Relaxed surfaces of Sm6MoO12 (R-3)

Miller indices refer to the conventional cell with roughly a = 10.0 Å, c = 9.6 Å. A slab's termination, or an adsorbate's site, needn't be the most stable one. Unless it was free, the lattice is the bulk crystal's, which may come from another functional.

A (0001) slab (4 Mo, 48 O and 24 Sm atoms), relaxed in r2SCAN:
76
Lattice="9.979 0 0 4.9895 8.642 0 0 0 27.1246" pbc="T T F"
O 8.367 0.375 7.851
O 1.13 1.208 7.851
O 5.471 7.059 7.851
O 8.711 4.201 8.132
O 11.964 5.444 8.132
O 9.261 7.639 8.132
Sm 10.793 3.581 8.638
Sm 7.684 6.146 8.638
Sm 11.46 7.557 8.638
Mo 0 0 8.66
Sm 3.423 0.934 9.051
Sm 7.458 2.498 9.051
Sm 4.087 5.21 9.051
O 5.769 1.001 9.379
O 2.972 3.145 9.379
O 6.228 4.496 9.379
O 9.492 1.629 9.878
O 13.801 7.406 9.878
O 6.644 8.25 9.878
O 10.54 4.215 10.911
O 8.359 6.049 10.911
O 11.038 7.021 10.911
O 3.701 1.21 11.299
O 7.081 2.6 11.299
O 4.187 4.832 11.299
Sm 5.847 0.685 11.717
Sm 2.659 3.236 11.717
Sm 6.462 4.722 11.717
Mo 9.979 5.761 12.022
Sm 9.182 2.207 12.16
Sm 13.456 6.848 12.16
Sm 7.299 8.229 12.16
O 7.908 0.336 12.63
O 1.326 1.626 12.63
O 5.735 6.68 12.63
O 8.901 4.554 13.023
O 11.564 5.431 13.023
O 9.472 7.299 13.023
O 5.496 1.343 14.102
O 3.404 3.211 14.102
O 6.068 4.088 14.102
O 9.234 1.962 14.495
O 13.642 7.016 14.495
O 7.061 8.306 14.495
Sm 7.669 0.413 14.965
Sm 1.513 1.794 14.965
Sm 5.787 6.435 14.965
Mo 4.989 2.881 15.103
Sm 8.506 3.92 15.408
Sm 12.31 5.406 15.408
Sm 9.121 7.957 15.408
O 10.782 3.81 15.826
O 7.888 6.042 15.826
O 11.267 7.432 15.826
O 3.931 1.621 16.214
O 6.609 2.593 16.214
O 4.428 4.427 16.214
O 8.325 0.392 17.246
O 1.167 1.236 17.246
O 5.477 7.013 17.246
O 8.741 4.146 17.745
O 11.997 5.497 17.745
O 9.199 7.641 17.745
Sm 10.881 3.432 18.074
Sm 7.51 6.145 18.074
Sm 11.545 7.708 18.074
Mo 0 0 18.465
Sm 3.508 1.085 18.486
Sm 7.285 2.496 18.486
Sm 4.175 5.061 18.486
O 5.707 1.003 18.993
O 3.004 3.198 18.993
O 6.257 4.441 18.993
O 9.498 1.583 19.273
O 13.838 7.434 19.273
O 6.601 8.267 19.273

A (21-31) slab (4 Mo, 48 O and 24 Sm atoms), relaxed in r2SCAN:
76
Lattice="6.5857 0 0 -2.924 13.5141 0 0 0 27.1437" pbc="T T F"
O 3.684 1.968 7.825
O 0.228 0.203 7.98
O 0.427 11.504 8.043
O 0.185 3.808 8.182
Sm 1.579 1.992 8.533
O 4.171 9.451 8.517
Sm 1.636 13.468 8.547
O -0.11 8.068 8.613
Sm 1.696 9.861 8.799
Sm -1.663 11.97 8.935
Sm 1.09 5.669 8.979
Sm 4.756 3.503 9.09
O 5.163 5.997 9.347
O 2.862 7.38 9.263
Mo 4.759 7.86 9.257
O 2.583 4.006 9.573
O 2.672 11.709 9.66
O 2.478 0.243 9.801
O 5.315 1.524 10.298
O -1.716 8.18 11.023
O 1.335 9.675 10.969
O 1.143 5.79 11.167
O -1.684 11.558 11.238
O 5.04 3.855 11.543
O 0.825 2.467 11.796
Sm 2.321 7.762 11.776
Sm 2.649 4.049 11.885
Sm 2.688 11.417 11.916
Sm 2.1 0.027 12.038
Mo 5.663 1.979 12.07
Sm -0.883 6.091 12.139
Sm -0.602 9.919 12.347
O 6.168 0.223 12.512
O 3.677 1.787 12.495
O 3.494 6.101 12.758
O 0.629 11.833 12.776
O 0.41 7.884 12.979
O 3.515 9.48 13.114
O 5.758 2.398 14.03
O 2.277 3.994 14.165
O 2.058 0.046 14.368
O -0.807 5.777 14.386
O -0.99 10.091 14.649
O 3.105 11.655 14.631
Sm 3.289 1.96 14.797
Sm 3.57 5.788 15.004
Mo 3.61 9.899 15.074
Sm 0.587 11.851 15.105
Sm -0.001 0.461 15.227
Sm 0.038 7.829 15.259
O 1.862 9.411 15.347
Sm 0.366 4.116 15.368
O 4.233 8.023 15.601
O 4.371 0.321 15.906
O 1.544 6.088 15.976
O 4.403 3.698 16.121
O 1.352 2.203 16.175
O 3.957 10.354 16.846
O 0.209 11.636 17.343
O 0.015 0.169 17.484
O 0.104 7.873 17.571
O 4.11 5.881 17.796
Mo 4.513 4.018 17.887
O -0.175 4.498 17.881
Sm 4.517 8.375 18.054
Sm 1.597 6.209 18.165
Sm 1.426 13.422 18.209
Sm 0.991 2.017 18.344
O 2.797 3.811 18.531
O 5.102 2.427 18.626
Sm 1.108 9.886 18.611
Sm -1.873 11.925 18.597
O 2.502 8.071 18.961
O 2.26 0.375 19.101
O 2.459 11.675 19.164
O -0.997 9.91 19.319
